Relaxed structures: amorphous Ta50Ba25Bi25 oxide

A learned potential made each cell by melting and quenching, and DFT then relaxed it at 0 K.

A cell of the glass, with its volume free (Ba9Bi9O65Ta17), relaxed in r2SCAN+rVV10:
100
Lattice="11.6361 0 0 0 11.6361 0 0 0 11.6361" pbc="T T T"
O 7.363 3.943 0.024
O 4.938 0.228 0.304
O 9.158 6.246 0.295
Ba 0.139 5.794 0.434
Ta 5.734 10.18 0.409
O 2.946 4.023 0.456
O 2.549 6.725 0.468
O 11.237 0.029 0.846
O 5.28 5.49 0.798
Ta 7.299 5.721 0.831
Ba 9.338 9.611 0.826
O 0.179 8.469 1.092
Ta 8.609 2.847 1.203
O 4.7 8.683 1.165
O 10.552 3.682 1.609
O 7.166 1.819 1.767
Ba 4.666 2.396 1.827
Bi 0.02 1.822 2.065
O 7.102 7.173 2.09
O 6.699 10.017 2.06
O 8.147 4.553 2.279
O 9.596 1.452 2.386
O 0.123 6.527 2.933
Ta 5.756 8.331 2.868
Bi 2.745 6.296 2.957
Ta 0.203 8.475 2.954
O 1.034 10.486 3.056
O 10.108 9.218 3.205
O 2.248 8.35 3.406
O 3.459 0.541 3.527
O 4.774 6.818 3.52
Bi 10.182 4.779 3.65
O 4.557 9.586 3.926
Ta 2.777 10.446 3.86
Bi 7.628 1.149 3.997
O 0.392 3.614 4.183
O 6.046 2.559 4.28
O 3.478 3.537 4.321
O 6.82 8.485 4.504
O 9.113 2.993 4.624
O 2.093 5.79 4.916
Ba 10.994 11.136 4.964
Ba 6.189 5.075 5.112
O 0.037 8.423 5.09
Ta 1.904 3.898 5.301
O 5.983 11.593 5.257
O 9.042 6.114 5.445
Bi 4.388 1.633 5.454
O 2.202 10.624 5.573
Ta 5.99 9.76 5.714
Bi 9.686 8.263 5.81
O 2.119 2.052 6.012
O 8.61 0.783 6.066
O 11.166 1.564 6.436
Ta 9.517 2.411 6.458
Ba 2.285 7.879 6.47
O 4.603 9.157 6.727
O 7.962 4.006 6.865
O 7.324 9.628 6.989
O 10.595 4.1 7.076
O 2.143 4.558 7.123
O 4.489 6.217 7.12
O 4.819 3.433 7.217
Ta 9.194 5.39 7.25
Bi 1.478 0.718 7.521
O 10.521 7.097 7.481
O 10.673 9.728 7.49
Ta 3.829 4.772 8.011
O 3.601 0.38 8.079
O 7.948 6.586 8.187
O 9.077 2.133 8.374
Ba 8.534 11.149 8.695
Ba 5.902 8.114 8.78
O 1.612 2.403 8.859
Ta 11.107 8.506 8.907
O 1.379 8.409 8.974
Ba 6.784 3.103 9.246
O 6.073 0.539 9.269
O 9.271 4.875 9.318
O 11.127 0.805 9.414
Bi 10.566 2.969 9.61
O 9.131 8.563 9.614
O 4.937 4.883 9.67
Ta 4.355 0.206 9.779
O 2.47 4.733 9.771
Ta 8.894 6.688 10
O 10.901 6.894 10.033
O 3.832 7.199 10.033
O 4.476 9.929 10.281
O 11.308 9.928 10.323
O 3.992 2.095 10.39
Ta 2.329 2.925 10.503
O 2.244 11.504 10.501
O 7.081 6.717 10.772
Ta 0.396 11.605 10.801
Bi 2.565 8.662 10.911
O 7.168 9.987 10.932
O 9.277 2.207 11.181
Ta 3.852 5.596 11.179
O 0.886 2.123 11.519

A cell of the glass, with its volume free (Ba9Bi8O66Ta18), relaxed in r2SCAN+rVV10:
101
Lattice="11.8337 0 0 0 11.8337 0 0 0 11.8337" pbc="T T T"
O 7.052 6.237 0.146
Ta 4.004 8.101 0.199
O 8.574 0.038 0.46
O 10.463 2.291 0.58
Bi 5.455 11.62 0.63
O 11.21 7.054 0.686
Ta 8.587 1.822 0.814
O 6.639 2.323 0.797
O 2.108 8.232 0.755
Bi 1.161 5.964 0.907
O 4.933 9.516 1.039
O 9.089 8.759 1.403
O 1.03 11.538 1.397
O 8.661 4.047 1.518
O 11.492 4.644 1.66
Bi 6.66 4.837 1.749
Ta 1.159 9.7 1.664
O 4.217 7.1 1.939
O 4.26 0.362 2.249
Ta 10.629 3.137 2.509
O 9.116 1.694 2.715
O 11.635 9.058 2.704
Ba 9.842 10.947 2.777
O 1.725 6.241 2.916
O 0.264 2.209 3.055
O 2.34 9.926 3.138
Bi 2.438 0.587 3.311
O 7.171 6.423 3.323
Ba 10.011 6.712 3.391
O 4.71 4.785 3.52
Ta 3.576 6.299 3.534
Ba 5.091 9.917 3.737
O 10.154 3.969 4.108
O 3.257 2.565 4.44
O 7.607 11.088 4.576
O 4.513 7.517 4.665
O 9.684 9.092 4.844
O 0.054 11.287 4.851
O 3.696 11.666 4.977
Ba 0.888 3.712 5.114
Ta 6.61 6.809 5.056
Bi 0.721 9.259 5.076
Ba 8.238 1.822 5.185
O 2.924 5.414 5.186
Ta 4.353 3.768 5.302
O 6.898 8.635 5.367
O 6.055 3.112 5.516
O 11.573 6.46 5.594
Ta 8.39 9.922 5.806
O 8.11 6.164 5.919
O 5.462 5.663 6.171
O 2.527 9.612 6.369
O 9.407 11.5 6.523
O 10.988 1.911 6.554
Ta 3.075 11.409 6.723
Ta 11.355 11.729 6.833
O 1.495 0.504 6.877
O 3.455 3.753 7.035
O 11.676 9.833 6.981
Bi 3.715 6.628 7.088
O 4.564 0.647 7.442
Ta 11.322 6.22 7.374
O 0.134 4.351 7.462
Bi 7.465 4.722 7.614
O 8.594 2.711 7.703
O 4.887 8.393 7.677
O 8.064 9.474 7.733
O 10.081 7.667 7.83
Ta 10.474 3.15 7.93
O 9.697 5.028 8.094
O 0.966 6.893 8.241
O 3.32 10.735 8.661
O 11.26 11.757 8.717
O 4.754 5.602 8.841
O 7.252 6.875 8.992
Ta 8.683 8.121 8.974
Bi 3.287 3.836 9.11
O 5.105 2.739 9.199
Ba 0.901 9.295 9.199
Ta 4.709 9.356 9.225
O 5.871 10.779 9.199
Ba 8.44 11.827 9.317
Ta 4.438 0.684 9.367
O 2.795 1.677 9.54
O 10.994 2.746 9.61
O 7.179 4.536 9.832
O 9.104 9.5 10.284
O 6.132 1.009 10.391
O 9.672 7.147 10.413
O 3.2 8.85 10.389
Ta 5.905 6.092 10.457
O 5.611 8.161 10.546
Ta 6.447 2.907 10.711
O 8.35 2.458 10.753
Ba 0.547 0.953 10.946
Ba 9.804 4.725 11.114
O 3.906 11.627 11.055
O 4.134 6.351 11.315
O 5.335 4.275 11.446
O 11.614 9.691 11.734
Ta 10.118 8.509 11.779

A cell of the glass, with its volume free (Ba8Bi9O64Ta17), relaxed in r2SCAN+rVV10:
98
Lattice="11.7885 0 0 0 11.7885 0 0 0 11.7885" pbc="T T T"
O 1.109 8.434 0.267
Ta 1.686 10.244 0.282
O 5.311 4.728 0.376
Ba 8.504 8.641 0.485
O 7.687 2.317 0.748
O 10.576 3.201 0.746
O 3.786 7.122 0.662
O 5.347 0.509 0.849
Ba 8.243 4.709 0.896
Ta 4.881 10.515 0.96
O 0.377 11.32 1.034
Ta 1.925 6.816 1.096
Ba 9.474 0.54 1.238
O 6.717 7 1.175
O 0.375 5.565 1.301
O 3.091 5.009 1.652
O 1.263 2.869 1.779
O 2.859 10.647 1.79
Ta 5.338 6.071 1.884
Ta 11.239 3.427 2.549
O 5.24 9.868 2.696
O 8.691 10.171 2.658
O 1.734 7.421 2.824
O 6.304 4.911 2.898
O 9.626 7.632 2.853
Ta 2.486 3.792 3.018
O 9.952 4.7 3.021
Ba 1.257 0.406 3.337
O 10.749 1.839 3.321
O 3.283 2.146 3.339
O 4.577 7.041 3.466
Bi 3.435 9.153 3.679
O 0.807 4.224 3.837
Bi 11.459 6.612 3.835
Ta 9.259 9.068 4.047
O 3.462 4.665 4.488
Bi 4.765 1.058 4.62
O 11.175 8.866 4.579
Ba 8.071 4.963 4.902
O 3.303 10.987 4.854
Ta 4.246 6.218 5.241
O 9.599 10.624 5.348
O 8.349 7.981 5.364
O 5.96 2.759 5.546
O 10.497 5.625 5.63
O 1.172 6.558 5.726
O 3.538 8.045 5.683
O 5.925 5.986 5.864
O 0.553 11.52 5.854
O 3.295 1.46 6.104
Ta 11.117 10.024 6.331
O 5.93 0.355 6.546
O 6.793 9.391 6.585
O 8.481 3.046 6.727
O 0.831 3.758 6.753
Ba 10.814 1.844 6.904
Ta 0.073 5.399 6.886
O 1.029 9.089 6.94
Bi 2.482 11.443 6.917
O 3.482 5.942 7.038
Ta 6.91 2.133 7.055
Ta 2.268 7.577 7.189
O 10.133 8.514 7.19
Ta 8.222 8.175 7.38
O 8.316 6.197 7.455
Ta 6.652 10.822 7.727
Ba 3.221 3.348 7.77
O 7.968 0.591 7.984
O 10.643 10.966 7.972
O 1.449 1.287 8.261
Bi 6.112 5.57 8.255
O 0.967 6.547 8.256
O 5.967 2.91 8.424
O 10.615 4.833 8.364
O 6.488 7.681 8.528
O 3.074 8.44 8.627
O 8.213 9.924 8.582
O 5.279 10.493 8.917
Ta 9.22 5.79 9.25
O 9.12 7.652 9.375
Ba 11.637 8.612 9.509
Ta 9.314 11.441 9.479
O 10.509 1.189 9.699
O 4.465 5.86 9.714
O 7.671 4.984 9.885
Bi 4.845 8.593 9.947
Bi 0.82 1.153 10.212
O 1.261 10.858 10.289
O 3.195 3.355 10.496
O 7.913 0.234 10.663
O 10.02 10.331 10.758
O 10.222 5.802 10.942
Bi 6.379 1.693 11.14
Ta 3.709 4.97 11.15
O 1.933 5.838 11.065
Bi 0.073 4.476 11.246
O 3.57 10.062 11.318
O 6.163 9.642 11.744

A cell of the glass, with its volume free (Ba9Bi9O65Ta17), relaxed in r2SCAN+rVV10:
100
Lattice="11.7354 0 0 0 11.7354 0 0 0 11.7354" pbc="T T T"
O 6.804 2.244 0.037
Bi 10.418 8.198 0.19
O 10.964 5.929 0.386
O 3.827 1.473 0.709
O 4.21 9.567 0.703
O 8.744 7.074 0.917
Ta 2.711 8.163 0.922
Ta 8.975 5.17 0.993
Ta 2.582 2.73 1.234
O 3.823 4.539 1.237
O 1.796 6.383 1.153
Ta 7.522 0.912 1.279
O 0.86 3.9 1.51
O 1.316 1.348 1.677
Ta 0.211 5.614 2.019
Bi 11.027 2.164 2.082
O 8.248 2.329 2.331
O 7.605 5.177 2.353
O 2.151 9.102 2.431
O 5.908 0.816 2.48
O 10.253 4.657 2.499
O 3.975 6.994 2.52
Ba 6.696 7.728 2.528
Ba 3.276 11.455 2.476
O 7.993 11.148 2.564
O 11.207 7.286 2.818
Bi 6.482 3.503 3.013
Ta 3.312 5.274 3.009
O 3.015 3.187 3.124
O 10.46 0.384 3.188
O 1.542 5.582 3.669
O 5.313 9.964 3.669
Ta 6.517 11.369 3.939
O 11.481 2.765 4.126
O 10.485 9.69 4.296
O 8.726 7.433 4.393
Ta 9.422 11.391 4.5
O 4.287 5.197 4.589
Ta 10.621 7.789 4.551
Ba 3.297 8.518 4.6
O 7.891 0.837 4.822
O 7.308 3.815 4.849
Bi 9.563 3.942 4.856
O 7.793 10.096 4.891
O 2.207 0.491 5.128
O 5.182 0.582 5.137
Bi 1.642 2.606 5.238
O 5.939 7.242 5.195
O 10.656 5.892 5.337
O 0.714 7.781 5.412
O 10.295 0.242 6.083
Bi 0.999 5.744 6.09
Bi 7.793 8.185 6.134
Ba 0.551 10.347 6.312
Ta 3.796 0.493 6.407
Ta 4.887 6.195 6.416
O 10.104 8.549 6.542
O 3.006 6.636 6.558
O 9.363 2.69 6.676
O 3.337 10.304 6.777
O 3.345 2.2 6.92
Ba 6.813 2.47 6.989
O 0.269 2.746 7.078
O 5.658 4.81 7.261
Ta 10.614 1.612 7.652
O 8.712 6.762 7.745
O 5.192 7.516 7.806
Bi 5.412 9.872 7.78
O 4.991 0.327 7.941
O 0.016 6.299 8.009
O 0.394 0.352 8.211
Ta 10.375 7.542 8.212
O 11.616 9.116 8.693
O 9.653 11.5 8.813
Ba 2.459 7.967 8.96
O 7.825 3.779 9.077
O 10.102 2.328 9.347
O 7.511 1.205 9.522
O 6.992 10.022 9.451
Ba 6.869 6.182 9.561
O 4.402 9.681 9.625
O 2.209 5.631 9.708
Bi 11.48 10.885 9.865
Ba 0.067 4.289 10.016
O 9.928 7.355 10.047
Ba 4.729 1.96 10.099
Ta 8.262 11.289 10.145
O 4.865 4.556 10.166
Ta 8.346 2.86 10.543
O 9.507 10.012 10.948
Ta 3.435 5.223 11.037
O 2.425 3.417 11.147
Ta 5.608 9.649 11.15
O 3.879 7.075 11.338
O 1.519 8.754 11.391
O 7.688 4.634 11.46
O 6.498 8.155 11.522
O 8.943 0.792 11.664
O 9.819 3.571 11.707
O 6.673 11.164 11.724

A cell of the glass, with its volume free (Ba9Bi8O66Ta18), relaxed in r2SCAN+rVV10:
101
Lattice="11.791 0 0 0 11.791 0 0 0 11.791" pbc="T T T"
O 10.45 1.498 0.025
O 7.76 0.49 0.227
Bi 5.482 0.758 0.333
O 8.233 3.631 0.417
O 0.338 3.421 0.516
Ta 10.063 3.372 0.546
O 9.482 10.199 0.995
O 6.756 9.232 1.149
O 10.245 5.258 1.322
Ta 8.53 8.516 1.306
O 1.314 7.348 1.367
O 5.059 7.171 1.606
O 3.079 9.529 1.707
Ta 3.098 7.5 1.801
O 5.037 2.318 1.886
Ba 0.232 9.851 2.001
Ba 6.084 4.831 2.108
O 10.284 7.815 2.131
O 7.918 6.901 2.321
Bi 8.374 11.756 2.262
O 1.431 0.485 2.386
O 10.165 2.867 2.453
O 6.217 11.734 2.578
Ba 1.282 3.685 2.744
O 3.071 5.683 2.742
Ta 9.659 6.126 2.89
O 7.373 2.08 3.34
O 8.367 9.545 3.493
Ta 5.206 1.464 3.61
O 8.376 4.706 3.561
Ba 5.552 9.424 3.664
O 3.374 7.974 3.761
O 3.208 2.124 3.878
Ta 8.935 2.856 3.921
O 11.099 5.214 3.896
Ta 2.26 0.442 3.998
O 4.154 11.658 4.051
O 9.938 1.2 4.404
O 11.146 9.61 4.398
O 5.141 5.921 4.546
Ta 3.319 6.259 4.6
O 1.893 10.341 4.599
O 9.366 7.109 4.702
O 1.837 4.825 4.942
Ta 9.414 9.004 4.967
O 0.875 1.117 5.176
O 5.535 2.38 5.16
O 1.331 7.38 5.159
Ta 0.885 9.192 5.709
O 8.911 3.342 5.756
Bi 11.747 5.776 5.818
O 6.421 10.617 5.846
Ta 10.936 0.466 5.858
O 9.429 10.885 5.917
Ba 7.354 5.644 5.961
O 10.907 8.324 6.523
Bi 2.748 3.757 6.64
O 3.414 5.795 6.581
O 8.311 8.78 6.589
O 0.144 10.812 6.711
O 7.887 0.971 7.039
Ta 7.71 10.841 7.086
O 10.558 1.542 7.247
O 0.787 4.101 7.277
O 1.786 8.968 7.363
Ba 5.361 1.603 7.609
Ta 8.769 2.653 7.669
O 7.233 3.719 7.863
O 3.65 11.383 7.993
O 10.029 4.114 8.054
O 5.012 8.487 8.142
Ta 9.859 8.586 8.157
O 6.396 11.09 8.569
O 9.265 6.985 8.737
O 8.862 10.14 8.657
O 3.642 3.998 8.79
Ba 2.953 6.95 8.838
Bi 1.175 10.484 8.789
Ta 4.73 10.13 8.857
Ta 11.663 4.063 9.104
O 11.393 8.947 9.219
O 8.766 1.964 9.452
O 0.776 5.617 9.517
O 0.718 2.464 9.576
O 2.906 9.502 9.664
Ba 7.931 5.073 10.094
O 5.413 2.217 10.351
Ta 4.261 3.673 10.514
Bi 9.282 0.214 10.585
O 10.398 4.326 10.598
O 5.024 10.027 10.849
O 5.25 5.132 11.112
Ba 11.291 6.938 11.315
O 1.154 10.214 11.393
Bi 1.198 1.686 11.536
O 8.612 7.623 11.505
Bi 5.72 7.937 11.519
O 3.458 7.905 11.593
Ta 2.985 10.024 11.62
O 3.332 0.08 11.715
O 2.926 3.107 11.656

A cell of the glass, with its volume free (Ba8Bi9O64Ta17), relaxed in r2SCAN+rVV10:
98
Lattice="11.6254 0 0 0 11.6254 0 0 0 11.6254" pbc="T T T"
O 2.575 2.571 0.034
O 7.793 9.22 0.214
Ba 6.686 11.545 0.404
O 5.476 2.645 0.573
O 1.96 6.232 0.633
O 4.31 4.927 0.725
O 9.572 7.2 0.777
O 4.441 10.402 0.87
O 4.195 7.658 1.225
Bi 9.373 5.151 1.292
Bi 0.265 7.419 1.301
Ta 3.701 3.014 1.396
O 6.824 5.118 1.418
Ba 2.086 11.434 1.427
O 8.993 0.822 1.487
O 10.2 9.675 1.526
Ta 8.437 8.606 1.817
O 11.315 5.525 2.041
Ta 3.234 6.071 2.058
O 11.609 0.565 2.477
O 3.503 1.594 2.545
Bi 7.309 2.626 2.498
O 7.078 7.373 2.459
Ta 10.033 11.308 2.532
O 2.726 4.262 2.611
O 7.824 10.118 2.813
O 6.289 0.782 2.996
O 1.907 7.02 3.131
O 2.667 9.605 3.2
O 5.639 3.823 3.336
Ta 6.498 5.635 3.339
O 4.682 6.315 3.405
Ba 5.185 9.109 3.353
O 8.207 4.62 3.634
O 9.435 7.762 3.559
O 0.003 9.388 4.029
Ba 0.386 4.696 4.325
O 8.132 2.11 4.384
Ta 1.604 8.652 4.379
O 9.55 11.421 4.373
Bi 7.431 0.083 4.662
Ba 3.896 2.441 4.942
O 7.079 6.429 5.05
Ta 8.755 7.437 5.204
O 4.564 10.877 5.402
O 2.666 4.822 5.522
O 1.091 6.997 5.616
O 3.593 7.961 5.565
O 7.422 9.001 5.585
Bi 8.31 3.672 5.831
O 9.817 5.896 5.755
O 1.89 9.797 5.968
O 10.544 3.082 6.072
O 5.905 3.324 6.23
Ta 2.943 6.378 6.44
Ba 11.061 10.807 6.397
O 9.841 8.414 6.494
Ta 3.708 9.892 6.634
O 8.342 1.52 6.882
O 1.071 1.639 7.174
Bi 11.143 6.823 7.279
Ta 7.053 9.514 7.36
O 4.395 5.575 7.462
O 5.113 8.809 7.511
Ta 11.306 2.933 7.779
O 6.135 11.198 7.843
O 8.551 10.59 7.897
O 3.658 2.783 7.97
Ta 5.377 3.721 7.964
O 0.565 4.512 7.979
O 3.161 11.018 8.029
O 2.029 7.047 8.057
O 7.161 4.668 8.178
Ta 7.528 0.803 8.343
O 7.482 8.109 8.461
O 0.398 9.368 8.579
Bi 2.379 1.244 8.824
O 6.24 2.149 8.764
O 9.532 3.267 8.75
O 9.482 6.341 8.802
Bi 5.557 7.123 9.108
O 11.605 1.889 9.49
Ta 8.557 4.931 9.506
Ta 1.581 8.337 9.554
O 5.004 4.539 9.849
O 8.488 0.703 9.989
Ba 9.507 8.788 9.993
Ba 2.315 4.892 10.111
O 3.409 7.488 10.081
O 5.555 8.975 10.366
O 0.319 7.421 10.514
O 7.224 5.913 10.557
Bi 9.857 2.228 10.81
O 7.682 3.418 10.868
O 10.016 4.609 10.911
O 2.26 9.598 10.904
Ta 6.113 4.381 11.423
Ta 4.063 8.899 11.455
